Relaxed structures from a DFT study of an O vacancy near the interface of amorphous Al2O3 on amorphous SiO2

They can include metastable forms and reference structures, such as a clean host or a free molecule. Learned potentials proposed many of the starting structures, and made any amorphous part.

A periodic cell (Al52O147Si35, charge +2), relaxed in r2SCAN:
234
Lattice="11 0 0 0 11 0 0 0 24.3453" pbc="T T T"
Al 5.378 0.991 0.109
Al 2.374 8.348 0.053
Al 2.501 2.873 0.171
O 2.879 6.304 0.25
Si 7.11 7.39 0.267
O 1.044 1.921 0.388
Si 8.898 5.129 0.437
O 4.173 8.69 0.36
O 4.09 2.142 0.523
Al 6.004 4.796 0.606
O 2.333 10.254 0.605
Al 0.832 0.184 0.753
Al 10.524 2.789 0.861
O 9.468 1.499 1.198
O 7.654 4.327 1.19
O 6.059 6.522 1.22
Al 9.856 7.733 1.208
O 8.091 8.275 1.264
Al 3.809 10.024 1.575
O 5.145 0.174 1.73
O 9.554 6.012 1.676
O 1.861 7.951 1.719
O 2.639 3.657 1.819
Al 2.393 6.282 1.981
O 5.438 4.093 2.114
Al 4.186 2.913 2.19
O 10.924 3.525 2.428
O 0.603 10.838 2.516
Al 8.511 1.232 2.566
O 10.511 8.499 2.593
Al 7.428 9.06 2.837
O 7.5 10.804 2.794
Al 1.251 9.171 2.853
Al 7.127 4.077 3.02
Al 10.326 5.124 3.02
O 1.216 5.505 3.041
Al 5.441 6.75 2.951
O 5.83 8.426 3.03
O 7.092 2.239 3.12
Al 5.937 0.823 3.249
Al 1.521 3.652 3.244
O 3.066 9.864 3.167
O 3.696 6.409 3.252
O 4.415 1.954 3.655
O 8.749 4.354 3.754
Al 0.313 0.838 3.923
O 1.651 1.96 3.945
O 9.599 1.332 3.978
O 6.336 5.579 4.009
O 8.407 8.385 4.123
Al 10.199 7.99 4.33
O 10.158 6.262 4.351
O 2.781 4.026 4.515
O 0.968 8.551 4.51
Al 3.866 10.272 4.661
O 5.55 10.815 4.689
Al 3.033 5.72 4.817
Al 3.16 2.286 4.999
Al 9.413 2.385 5.375
O 10.889 3.327 5.4
Al 9.12 5.22 5.367
O 0.229 10.865 5.476
O 2.998 0.498 5.638
O 3.557 8.8 5.622
Al 6.202 5.936 5.811
Al 7.886 8.214 5.817
Al 1.874 8.332 5.946
O 4.34 5.72 5.996
O 8 6.392 6.091
O 7.97 10.031 6.143
Al 6.506 0.037 6.212
O 8.47 3.673 6.16
O 1.953 6.599 6.153
O 6.099 7.728 6.191
O 9.84 8.329 6.254
Al 9.684 10.415 6.463
Al 1.58 0.101 6.587
O 6.579 1.68 6.587
O 9.494 1.247 6.736
O 3.506 2.909 6.778
O 10.325 5.522 6.772
Al 4.738 8.56 6.888
Al 10.898 3.92 7.01
O 6.113 4.554 7.031
Al 7.161 3.152 7.163
Al 4.356 4.456 7.319
O 5.604 10.025 7.279
O 1.658 9.459 7.373
O 1.221 1.4 7.713
O 1.467 4.213 7.701
Al 9.754 6.898 7.684
Al 1.712 5.935 7.783
Al 2.357 2.747 8.164
O 10.094 10.495 8.227
Al 10.459 1.304 8.326
O 10.159 3.105 8.423
O 4.005 8.744 8.528
O 3.247 5.818 8.625
O 8.777 8.125 8.629
O 0.397 6.728 8.735
O 8.675 5.701 8.824
O 7.462 3.262 8.965
O 4.444 3.731 9.038
Al 2.438 9.354 9.01
Al 5.702 9.659 9.016
Al 8.925 9.736 9.297
Al 9.035 4.06 9.374
O 7.317 10.421 9.379
Al 7.704 7.016 9.471
O 5.071 0.23 9.678
O 6.193 7.964 9.669
Al 6.014 3.695 9.85
O 1.889 2.761 9.909
O 2.409 10.863 9.918
Al 4.014 5.27 10.132
O 10.828 1.095 10.219
O 1.921 8.135 10.324
O 5.811 5.358 10.421
Al 6.674 0.711 10.519
Al 0.551 6.982 10.482
Al 1.56 1.207 10.776
O 8.278 1.344 10.948
O 9.84 4.207 10.939
O 9.482 9.981 10.908
O 5.919 2.485 11.134
Al 4.048 10.923 11.05
O 4.022 6.775 11.201
O 7.77 6.868 11.22
Si 9.622 0.523 11.251
Al 1.474 3.859 11.262
Al 5.889 7.079 11.296
O 10.252 7.575 11.341
O 3.26 4.17 11.542
Si 3.038 8.016 11.575
O 3.882 9.317 11.607
O 1.123 5.621 11.717
O 5.791 0.035 11.953
O 2.99 0.97 12.025
O 0.931 2.525 12.281
O 7.6 4.03 12.264
Si 8.996 7.237 12.254
Si 9.158 4.383 12.416
Si 6.405 3.046 12.625
O 10.16 0.769 12.756
O 5.96 7.877 12.843
O 2.147 7.686 12.881
O 9.283 5.85 13.032
O 5.262 4.038 13.232
Si 3.662 4.051 13.165
Si 1.613 6.227 13.315
O 8.518 8.363 13.276
Si 10.761 2.115 13.415
Si 6.032 0.326 13.532
O 9.801 3.384 13.48
O 6.747 1.803 13.591
Si 3.164 1.116 13.673
O 2.834 5.282 13.799
O 3.128 2.72 13.905
Si 7.006 8.513 13.89
O 4.556 0.495 14.161
O 6.833 10.12 14.182
O 2.008 0.264 14.368
O 0.505 6.311 14.441
O 0.132 1.828 14.938
O 6.942 7.761 15.295
Si 1.016 0.641 15.612
Si 10.977 6.448 16.006
O 0.183 10.377 16.091
O 9.783 5.401 16.31
O 10.438 7.95 16.272
O 1.879 1.237 16.804
Si 6.852 7.821 16.904
O 1.228 6.132 16.959
Si 10.7 9.271 17.181
O 5.422 7.211 17.305
O 7.054 9.393 17.348
O 7.845 6.7 17.5
O 8.216 1.124 17.577
O 1.677 3.66 17.631
Si 8.874 5.476 17.676
O 8.251 3.964 17.888
O 3.204 8.232 17.918
O 9.438 9.844 17.984
Si 1.887 2.153 18.128
Si 1.874 5.188 18.104
Si 7.993 10.539 18.081
O 3.436 5.597 18.156
Si 4.208 7.02 18.31
O 0.745 8.922 18.343
Si 8.057 2.473 18.549
O 3.322 1.967 18.847
O 9.805 6.037 18.881
Si 2.215 8.95 18.966
O 0.766 1.625 19.194
O 6.564 2.244 19.174
O 2.657 10.466 19.187
O 1.16 5.322 19.558
O 7.361 10.749 19.569
O 9.095 2.382 19.811
Si 3.367 0.723 19.893
O 4.656 7.144 19.873
Si 6.372 0.926 20.125
O 4.878 0.344 20.173
Si 10.714 5.732 20.193
O 2.314 8.115 20.351
Si 0.829 1.315 20.808
O 9.811 4.654 20.974
Si 3.619 7.48 21.08
O 2.419 1.133 21.169
Si 9.632 3.093 21.181
O -0.001 0.033 21.308
O 10.995 6.813 21.332
O 6.629 1.349 21.636
O 0.115 2.546 21.565
O 3.312 6.176 21.969
O 4.294 8.591 22.046
O 9.89 8.919 22.137
O 8.602 2.826 22.398
Si 10.091 10.46 22.541
Si 10.995 7.813 22.591
O 8.677 0.214 22.702
Si 7.733 1.515 22.788
O 1.499 8.302 22.936
O 2.475 4.039 23.291
Si 3.415 5.334 23.337
Si 5.039 9.125 23.342
O 5.113 10.699 23.37
O 6.452 8.341 23.531
O 4.951 4.889 23.634
O 7.971 6.186 23.912
O 10.466 7.274 24.032
O 10.785 10.449 23.989
O 6.902 1.732 24.162
O 9.999 4.145 24.241

A periodic cell (Al52O147Si35, charge +1, net moment 1 μB), relaxed in r2SCAN:
234
Lattice="11 0 0 0 11 0 0 0 24.3453" pbc="T T T"
Al 2.335 8.421 0.007
Al 5.35 1.002 0.094
Al 2.459 2.886 0.083
O 2.837 6.338 0.161
Si 7.091 7.408 0.254
O 4.138 8.723 0.314
O 0.997 1.947 0.37
Si 8.87 5.148 0.427
O 4.035 2.131 0.464
Al 5.966 4.801 0.57
O 2.313 10.309 0.558
Al 0.799 0.209 0.76
Al 10.474 2.797 0.867
O 9.428 1.507 1.234
O 7.62 4.343 1.153
O 6.018 6.532 1.167
Al 9.818 7.75 1.222
O 8.055 8.29 1.268
Al 3.771 10.043 1.544
O 1.791 7.982 1.646
O 5.122 0.168 1.695
O 2.6 3.695 1.706
O 9.512 6.034 1.666
Al 2.337 6.308 1.888
Al 4.128 2.923 2.13
O 5.4 4.075 2.055
O 10.855 3.541 2.425
O 0.554 10.809 2.508
Al 8.479 1.236 2.616
O 10.463 8.47 2.632
O 7.469 10.796 2.826
O 1.155 5.533 2.936
Al 5.383 6.752 2.893
Al 7.396 9.046 2.874
Al 1.198 9.141 2.859
Al 7.097 4.079 2.993
Al 10.269 5.143 3.017
O 5.787 8.421 3.006
O 7.045 2.241 3.103
Al 1.485 3.668 3.122
O 3.017 9.828 3.113
Al 5.886 0.826 3.231
O 3.634 6.427 3.152
O 4.354 1.932 3.571
O 8.708 4.384 3.725
O 1.592 1.962 3.813
Al 0.278 0.812 3.934
O 6.308 5.584 3.905
O 9.561 1.303 4.029
O 8.36 8.323 4.147
O 2.732 4.035 4.357
O 10.179 6.196 4.42
Al 10.167 7.933 4.37
O 0.948 8.498 4.512
Al 3.798 10.226 4.613
O 5.484 10.767 4.644
Al 2.958 5.719 4.725
Al 3.066 2.27 4.889
Al 9.106 5.109 5.401
O 2.915 0.455 5.533
Al 9.438 2.222 5.533
O 0.198 10.821 5.483
O 10.924 3.117 5.576
O 3.509 8.738 5.552
Al 6.17 5.875 5.71
O 4.324 5.71 5.807
Al 7.892 8.112 5.868
O 7.952 6.286 6.049
Al 1.832 8.261 5.962
O 8.422 3.533 6.116
O 1.892 6.526 6.164
O 6.087 7.659 6.234
O 7.894 9.928 6.212
Al 6.439 10.937 6.162
O 9.806 8.3 6.255
O 3.399 2.884 6.545
Al 9.66 10.268 6.524
Al 1.567 0.072 6.583
O 6.549 1.559 6.551
O 6.039 4.437 6.816
O 10.236 5.363 6.846
Al 4.673 8.464 6.806
O 9.467 1.076 6.862
Al 7.073 3.061 7.101
Al 10.96 3.807 7.149
Al 4.285 4.396 7.131
O 5.409 9.993 7.252
O 1.693 9.423 7.37
O 1.276 1.326 7.759
O 1.538 4.13 7.799
Al 1.753 5.857 7.854
Al 9.706 6.701 7.873
Al 2.6 2.697 8.217
O 3.47 5.768 8.316
O 10.146 10.296 8.278
Al 10.527 1.162 8.388
O 3.862 8.291 8.416
O 10.125 2.97 8.517
O 8.542 7.965 8.642
O 4.338 3.383 8.69
O 0.358 6.578 8.784
O 7.307 3.205 8.908
O 8.649 5.58 8.936
Al 5.871 9.846 8.922
Al 2.37 9.192 9.041
Al 4.524 6.748 9.331
Al 8.922 9.573 9.315
O 7.424 10.544 9.265
Al 8.917 3.891 9.409
O 5.956 5.62 9.49
Al 7.435 6.76 9.526
Al 5.734 3.799 9.62
O 5.115 0.25 9.681
O 5.993 8.174 9.68
O 2.107 2.544 9.931
O 2.516 10.686 9.993
O 10.915 0.905 10.235
O 2.039 8.016 10.338
Al 6.736 0.885 10.441
Al 0.16 6.032 10.571
Al 1.647 1.112 10.822
O 8.392 1.445 10.825
O 9.854 4.464 10.893
O 5.871 2.636 11.034
O 9.338 9.935 10.959
O 4.286 6.83 11.139
Al 4.116 10.83 11.062
Si 9.632 0.477 11.229
Al 1.735 3.831 11.166
O 10.141 7.312 11.165
O 7.519 7.13 11.296
Al 5.787 7.924 11.55
Si 3.075 7.9 11.566
O 4.141 9.149 11.594
O 3.341 4.015 11.77
O 5.982 0.045 11.9
O 3.075 0.807 12.119
O 7.624 4.085 12.066
O 1.043 5.427 12.125
O 0.991 2.434 12.178
Si 8.928 7.277 12.207
Si 9.155 4.454 12.398
Si 6.385 3.177 12.524
O 10.123 0.766 12.742
O 2.369 7.535 12.953
O 9.123 5.904 13.065
O 6.064 8.29 13.186
Si 10.82 2.12 13.3
Si 3.712 4 13.318
O 5.34 4.109 13.33
O 8.697 8.446 13.279
O 9.834 3.388 13.363
Si 6.226 0.411 13.482
O 6.813 1.928 13.453
Si 1.693 6.138 13.486
Si 3.319 1.026 13.752
O 4.749 0.39 14.137
O 3.307 2.605 14.065
O 2.882 5.189 14.061
Si 7.308 8.779 14.068
O 7.221 10.408 14.232
O 2.182 0.198 14.521
O 0.567 6.437 14.582
O 0.254 1.855 14.816
O 7.305 8.032 15.474
Si 1.076 0.701 15.606
Si 10.955 6.576 16.089
O 0.162 10.494 16.107
O 10.395 8.073 16.346
O 9.727 5.55 16.368
O 1.838 1.339 16.846
Si 6.904 7.959 17.031
O 1.152 6.264 17.112
O 5.424 7.337 17.209
Si 10.685 9.408 17.213
O 7 9.51 17.566
O 8.183 1.242 17.652
O 1.662 3.76 17.668
O 7.81 6.806 17.708
Si 8.857 5.58 17.755
O 8.222 4.071 17.939
O 3.202 8.335 17.871
O 9.43 9.983 18.033
O 3.435 5.7 18.13
Si 1.857 2.249 18.162
Si 1.871 5.279 18.162
Si 4.218 7.124 18.238
Si 7.988 10.671 18.195
O 0.742 9.06 18.364
Si 8.029 2.593 18.613
O 3.289 2.061 18.893
O 9.835 6.062 18.949
Si 2.225 9.032 18.948
O 0.738 1.719 19.232
O 6.534 2.377 19.238
O 2.684 10.538 19.202
O 1.202 5.359 19.645
O 7.398 10.916 19.698
O 4.688 7.238 19.801
Si 3.352 0.805 19.922
O 9.071 2.501 19.871
O 4.868 0.451 20.206
Si 6.349 1.065 20.196
Si 10.747 5.778 20.254
O 2.332 8.152 20.305
Si 0.796 1.362 20.833
Si 3.645 7.522 21.021
O 9.856 4.721 21.079
O 2.386 1.177 21.198
O 10.956 0.069 21.289
Si 9.622 3.165 21.255
O 10.994 6.907 21.342
O 0.083 2.565 21.637
O 6.558 1.511 21.707
O 3.338 6.206 21.893
O 4.302 8.626 22.004
O 9.824 8.978 22.148
O 8.573 2.909 22.459
Si 10.041 10.522 22.534
Si 10.96 7.901 22.599
O 8.632 0.296 22.676
Si 7.698 1.597 22.835
O 1.466 8.41 22.891
O 2.463 4.058 23.2
Si 3.398 5.36 23.269
Si 5.033 9.149 23.314
O 5.131 10.722 23.329
O 6.439 8.359 23.512
O 4.927 4.905 23.585
O 7.974 6.222 23.892
O 10.463 7.352 24.043
O 10.741 10.517 23.975
O 6.878 1.767 24.217
O 9.989 4.172 24.248

A periodic cell (Al52O147Si35, charge +2), relaxed in r2SCAN:
234
Lattice="11 0 0 0 11 0 0 0 24.3453" pbc="T T T"
Al 5.378 1 0.08
Al 2.483 2.871 0.081
O 2.85 6.329 0.157
Si 7.109 7.409 0.257
O 4.14 8.723 0.304
O 1.014 1.942 0.368
Si 8.893 5.147 0.429
O 4.06 2.122 0.472
Al 5.993 4.799 0.578
O 2.301 10.301 0.559
Al 0.787 0.208 0.754
Al 10.498 2.801 0.864
O 7.648 4.347 1.174
O 6.039 6.534 1.177
Al 9.846 7.746 1.192
O 9.47 1.503 1.255
O 8.08 8.283 1.273
Al 3.776 10.058 1.519
O 1.804 7.972 1.641
O 5.149 0.16 1.689
O 2.622 3.688 1.706
O 9.547 6.032 1.668
Al 2.366 6.305 1.881
Al 4.154 2.921 2.131
O 5.426 4.077 2.071
O 10.887 3.559 2.421
O 0.562 10.815 2.513
Al 8.507 1.24 2.627
O 10.478 8.467 2.612
Al 1.213 9.151 2.832
O 7.501 10.797 2.836
Al 5.423 6.752 2.897
Al 7.437 9.046 2.875
Al 7.126 4.079 3.001
Al 10.298 5.15 3.023
O 1.208 5.539 2.979
O 5.839 8.412 3.05
O 7.07 2.241 3.114
Al 1.516 3.666 3.122
O 3.673 6.435 3.138
O 3.037 9.839 3.104
Al 5.914 0.822 3.22
O 4.372 1.921 3.575
O 1.601 1.969 3.839
O 8.739 4.386 3.751
Al 0.291 0.814 3.934
O 6.337 5.586 3.929
O 9.584 1.323 4.048
O 8.4 8.353 4.178
O 2.781 4.026 4.35
O 10.201 6.211 4.426
Al 10.187 7.944 4.351
O 0.941 8.545 4.501
Al 3.821 10.258 4.596
Al 2.985 5.72 4.679
O 5.512 10.78 4.651
Al 3.087 2.281 4.897
Al 9.137 5.131 5.413
O 2.944 0.477 5.547
Al 9.473 2.245 5.549
O 0.212 10.841 5.506
O 10.959 3.145 5.612
O 3.526 8.772 5.551
Al 6.182 5.876 5.725
O 4.33 5.702 5.808
Al 7.906 8.122 5.886
Al 1.848 8.306 5.927
O 7.975 6.296 6.084
O 1.919 6.564 6.095
O 8.467 3.562 6.158
O 7.913 9.931 6.247
Al 6.462 10.957 6.166
O 6.095 7.654 6.288
O 9.827 8.279 6.316
Al 9.68 10.28 6.549
Al 1.584 0.121 6.586
O 6.571 1.576 6.577
O 3.36 2.915 6.58
O 6.048 4.441 6.847
Al 4.682 8.496 6.807
O 9.483 1.085 6.874
O 10.302 5.419 6.867
Al 7.107 3.077 7.119
Al 4.292 4.397 7.129
Al 10.962 3.839 7.178
O 5.413 10.02 7.255
O 1.702 9.456 7.361
Al 1.785 5.909 7.746
O 1.297 1.344 7.806
Al 9.727 6.771 7.84
O 1.517 4.2 7.891
Al 2.571 2.75 8.263
O 3.472 5.83 8.316
O 10.152 10.313 8.314
Al 10.527 1.18 8.405
O 3.85 8.345 8.45
O 10.135 2.972 8.507
O 4.303 3.429 8.737
O 8.561 7.994 8.67
O 0.49 6.725 8.754
O 7.316 3.233 8.928
Al 5.854 9.896 8.927
O 8.745 5.598 8.98
Al 2.384 9.268 9.01
Al 4.568 6.793 9.307
Al 8.89 9.624 9.333
O 7.399 10.596 9.271
Al 8.955 3.883 9.444
O 5.983 5.656 9.493
Al 7.495 6.748 9.51
Al 5.744 3.83 9.624
O 5.083 0.307 9.669
O 5.995 8.206 9.675
O 1.949 2.645 9.982
O 2.481 10.725 10.001
O 10.875 0.931 10.284
Al 6.706 0.943 10.447
O 1.988 8.053 10.411
Al 0.572 6.874 10.528
Al 1.594 1.133 10.845
O 8.339 1.488 10.866
O 9.825 4.13 10.962
O 9.27 9.992 10.985
O 5.863 2.704 11.059
O 4.287 6.877 11.125
Al 4.116 10.91 11.079
O 10.181 7.559 11.18
Si 9.575 0.528 11.273
Al 1.636 3.776 11.325
O 7.568 7.148 11.271
Al 5.865 7.91 11.511
Si 3.136 7.956 11.616
O 4.11 9.223 11.577
O 3.274 3.961 11.794
O 1.162 5.587 11.777
O 5.919 0.108 11.896
O 3.025 0.858 12.115
O 7.561 4.184 12.222
Si 8.964 7.317 12.197
O 0.926 2.454 12.306
Si 9.146 4.403 12.404
Si 6.344 3.222 12.576
O 10.044 0.798 12.794
O 9.262 5.914 12.926
O 2.351 7.574 12.95
O 6.045 8.306 13.142
Si 3.657 3.97 13.34
O 8.676 8.438 13.297
Si 10.729 2.128 13.416
O 5.264 4.133 13.365
Si 1.649 6.159 13.383
Si 6.17 0.432 13.492
O 6.74 1.952 13.491
O 9.784 3.424 13.502
Si 3.258 1.024 13.768
O 2.759 5.167 13.992
O 4.685 0.371 14.129
O 3.258 2.597 14.115
Si 7.276 8.787 14.06
O 7.177 10.416 14.206
O 0.474 6.403 14.425
O 2.104 0.185 14.487
O 0.179 1.819 14.912
O 7.255 8.023 15.447
Si 1.045 0.657 15.642
Si 10.933 6.515 15.996
O 0.162 10.429 16.129
O 9.703 5.503 16.293
O 10.414 8.015 16.298
O 1.864 1.278 16.849
O 1.181 6.16 16.937
Si 6.887 7.928 17.015
O 5.409 7.312 17.185
Si 10.684 9.326 17.217
O 8.211 1.182 17.638
O 1.669 3.706 17.647
O 7.798 6.755 17.645
O 6.993 9.474 17.555
Si 8.851 5.534 17.699
O 8.235 4.02 17.899
O 3.191 8.302 17.868
O 9.422 9.892 18.027
Si 1.874 5.244 18.076
O 3.437 5.667 18.059
Si 1.874 2.204 18.162
Si 4.21 7.089 18.218
Si 7.997 10.618 18.192
O 0.736 8.971 18.37
Si 8.045 2.544 18.587
O 3.307 2.023 18.888
O 9.838 6.045 18.875
Si 2.222 8.997 18.954
O 0.753 1.682 19.23
O 6.549 2.326 19.207
O 2.664 10.51 19.196
O 1.207 5.402 19.551
O 7.411 10.871 19.692
O 9.088 2.466 19.843
O 4.685 7.185 19.779
Si 3.362 0.766 19.917
O 4.88 0.4 20.189
Si 6.358 1.023 20.179
Si 10.752 5.782 20.186
O 2.351 8.135 20.317
Si 0.815 1.335 20.836
O 9.889 4.701 21.008
Si 3.666 7.494 21.014
O 2.406 1.153 21.196
Si 9.64 3.151 21.218
O 10.988 0.041 21.308
O 10.986 6.905 21.289
O 0.093 2.544 21.624
O 6.567 1.485 21.686
O 3.357 6.184 21.893
O 4.338 8.596 21.992
O 9.821 8.962 22.148
O 8.579 2.917 22.418
Si 10.05 10.503 22.538
Si 10.961 7.875 22.568
O 8.656 0.304 22.666
Si 7.713 1.602 22.805
O 1.464 8.386 22.881
O 2.485 4.043 23.202
Si 3.418 5.345 23.27
Si 5.045 9.142 23.305
O 5.128 10.717 23.326
O 6.457 8.368 23.526
O 4.946 4.896 23.6
O 7.981 6.213 23.9
O 10.466 7.309 24.013
O 10.728 10.483 23.994
O 6.9 1.773 24.195
O 9.997 4.163 24.24
Al 2.339 8.408 24.339

A periodic cell (Al52O147Si35, charge +2), relaxed in r2SCAN:
234
Lattice="11 0 0 0 11 0 0 0 24.3453" pbc="T T T"
Al 5.393 0.959 0.122
Al 2.398 8.257 0.055
Al 2.53 2.877 0.152
O 2.905 6.255 0.222
Si 7.138 7.346 0.28
O 4.205 8.604 0.326
O 1.1 1.909 0.462
O 4.094 2.112 0.544
Si 8.956 5.096 0.488
Al 6.063 4.746 0.607
O 2.392 10.178 0.594
Al 0.926 0.141 0.748
Al 10.56 2.761 0.904
O 9.47 1.506 1.238
O 7.712 4.293 1.238
O 6.085 6.471 1.221
Al 9.859 7.704 1.257
O 8.093 8.23 1.299
Al 3.866 9.921 1.556
O 5.172 0.098 1.715
O 9.619 5.979 1.734
O 1.8 7.821 1.691
O 2.665 3.731 1.792
Al 2.425 6.169 1.971
O 5.481 4.054 2.118
Al 4.198 2.915 2.186
O 10.96 3.568 2.445
O 0.643 10.726 2.49
Al 8.502 1.176 2.582
O 10.483 8.45 2.668
O 7.51 10.733 2.842
Al 5.439 6.696 2.939
Al 1.265 9.046 2.865
Al 7.403 8.981 2.883
Al 7.157 4.024 3.047
O 5.777 8.387 3.002
Al 10.321 5.095 3.127
O 3.082 9.674 3.113
Al 5.923 0.743 3.25
O 7.09 2.178 3.151
Al 1.55 3.609 3.247
O 1.319 5.483 3.24
O 3.714 6.337 3.234
O 4.409 1.858 3.582
O 8.759 4.314 3.826
Al 0.314 0.706 3.896
O 1.603 1.893 3.861
O 9.623 1.259 3.967
O 6.367 5.557 4.002
O 8.316 8.203 4.152
Al 10.181 7.936 4.391
O 2.869 3.901 4.478
O 10.198 6.186 4.505
O 1.008 8.436 4.529
Al 3.846 10.023 4.625
O 5.492 10.666 4.646
Al 2.885 5.649 4.76
Al 3.115 2.064 4.864
Al 9.458 2.257 5.396
O 2.936 0.287 5.484
O 10.869 3.294 5.456
Al 9.189 5.083 5.494
O 0.228 10.792 5.461
O 3.548 8.586 5.627
Al 6.218 5.835 5.784
Al 7.934 8.102 5.901
O 4.26 5.639 5.974
Al 1.838 8.218 6.013
O 9.815 8.436 6.14
O 8.51 3.51 6.221
O 7.848 9.905 6.241
Al 6.371 10.85 6.184
O 8.055 6.261 6.257
O 1.866 6.498 6.289
O 6.115 7.585 6.277
O 6.492 1.491 6.517
Al 9.648 10.274 6.454
Al 1.581 0.048 6.564
O 3.428 2.577 6.569
O 9.497 1.097 6.739
O 6.095 4.264 6.679
Al 4.365 4.054 6.801
Al 4.675 8.297 6.929
O 10.303 5.351 7.033
Al 7.144 2.926 7.093
Al 10.865 3.692 7.144
O 5.318 9.901 7.303
O 1.729 9.433 7.392
O 1.228 1.343 7.705
O 1.481 4.104 7.654
Al 1.301 5.839 7.863
Al 9.432 6.516 8.061
Al 2.497 2.747 8.173
O 10.092 10.306 8.236
Al 10.486 1.125 8.335
O 10.031 2.898 8.513
O 3.736 7.998 8.473
O 4.147 3.736 8.568
O 8.404 7.944 8.648
O 0.091 6.824 8.795
O 7.129 3.066 8.904
Al 5.915 10.027 8.928
Al 2.413 9.253 9.033
O 8.39 5.447 9.114
O 7.456 10.787 9.082
Al 8.825 9.623 9.258
O 2.318 5.876 9.402
Al 5.607 3.913 9.522
O 5.647 5.749 9.452
Al 3.962 6.485 9.549
O 5.125 0.493 9.552
Al 8.84 3.671 9.622
Al 7.23 6.812 9.561
O 6.034 8.479 9.787
O 1.978 2.711 9.895
O 2.582 10.808 9.889
O 10.946 0.902 10.201
Al 6.766 1.186 10.218
Al 0.623 6.888 10.497
O 1.901 8.268 10.51
O 8.475 1.725 10.622
Al 1.647 1.215 10.778
O 9.997 4.223 10.9
O 9.148 10.12 10.901
Al 4.189 0.05 10.985
O 5.788 2.838 10.978
Si 9.601 0.624 11.15
Al 1.664 3.94 11.196
O 10.166 7.571 11.167
O 4.195 7.049 11.252
O 7.465 7.168 11.302
Al 5.78 8.096 11.525
O 4.074 9.405 11.629
O 6.05 0.259 11.73
O 3.315 4.114 11.684
Si 3.056 8.168 11.717
O 7.688 4.165 11.928
O 1.141 5.677 11.879
O 3.082 0.993 12.012
O 0.974 2.541 12.202
Si 8.922 7.358 12.152
Si 9.247 4.485 12.322
Si 6.394 3.358 12.443
O 10.021 0.919 12.674
O 9.205 5.961 12.92
O 2.274 7.739 13.037
Si 3.735 4.135 13.227
O 5.357 4.321 13.221
O 6.014 8.477 13.155
O 8.656 8.495 13.248
Si 6.27 0.56 13.34
Si 10.78 2.206 13.315
O 6.813 2.097 13.354
O 9.833 3.5 13.442
Si 1.659 6.255 13.409
Si 3.347 1.165 13.662
O 2.864 5.312 13.935
O 4.78 0.5 13.966
O 3.376 2.742 13.992
Si 7.288 8.915 14.027
O 7.26 10.558 14.101
O 2.226 0.317 14.424
O 0.498 6.403 14.485
O 0.219 1.832 14.802
O 7.254 8.181 15.436
Si 1.119 0.714 15.565
Si 10.955 6.561 16.035
O 0.293 10.443 16.057
O 9.733 5.543 16.346
O 10.432 8.068 16.304
O 1.873 1.363 16.801
O 1.193 6.233 16.999
Si 6.908 8.021 17.005
O 5.44 7.379 17.205
Si 10.739 9.401 17.178
O 8.192 1.282 17.636
O 7.838 6.853 17.62
O 7.022 9.553 17.577
O 1.687 3.757 17.657
Si 8.856 5.607 17.732
O 8.209 4.107 17.94
O 3.202 8.32 17.889
O 9.473 10.034 17.936
Si 1.89 2.246 18.141
Si 1.893 5.289 18.105
O 3.461 5.697 18.074
Si 4.237 7.12 18.229
Si 8.031 10.709 18.176
O 0.749 9.033 18.371
Si 8.037 2.623 18.611
O 3.323 2.038 18.861
O 9.823 6.094 18.934
Si 2.232 9.015 18.971
O 0.769 1.717 19.207
O 2.694 10.523 19.209
O 6.556 2.39 19.265
O 1.213 5.425 19.579
O 7.465 10.939 19.692
O 4.696 7.191 19.797
Si 3.385 0.793 19.905
O 9.098 2.518 19.852
O 4.904 0.438 20.187
Si 6.385 1.058 20.199
Si 10.76 5.801 20.223
O 2.36 8.144 20.337
Si 0.828 1.355 20.808
Si 3.677 7.491 21.032
O 9.909 4.716 21.053
O 10.995 0.049 21.247
O 2.419 1.185 21.177
Si 9.649 3.166 21.242
O 0.004 6.909 21.337
O 0.099 2.54 21.63
O 6.584 1.465 21.726
O 3.401 6.182 21.941
O 4.363 8.591 22.002
O 9.876 8.978 22.185
O 8.587 2.921 22.445
Si 10.105 10.531 22.52
Si 10.985 7.869 22.622
O 8.699 0.31 22.688
Si 7.737 1.593 22.835
O 1.504 8.309 22.954
O 2.54 4.011 23.241
Si 3.479 5.311 23.299
Si 5.084 9.081 23.327
O 5.17 10.655 23.386
O 6.492 8.285 23.526
O 5.005 4.855 23.633
O 10.842 10.559 23.941
O 8.02 6.138 23.955
O 10.45 7.314 24.058
O 6.911 1.748 24.227
O 10.064 4.127 24.279
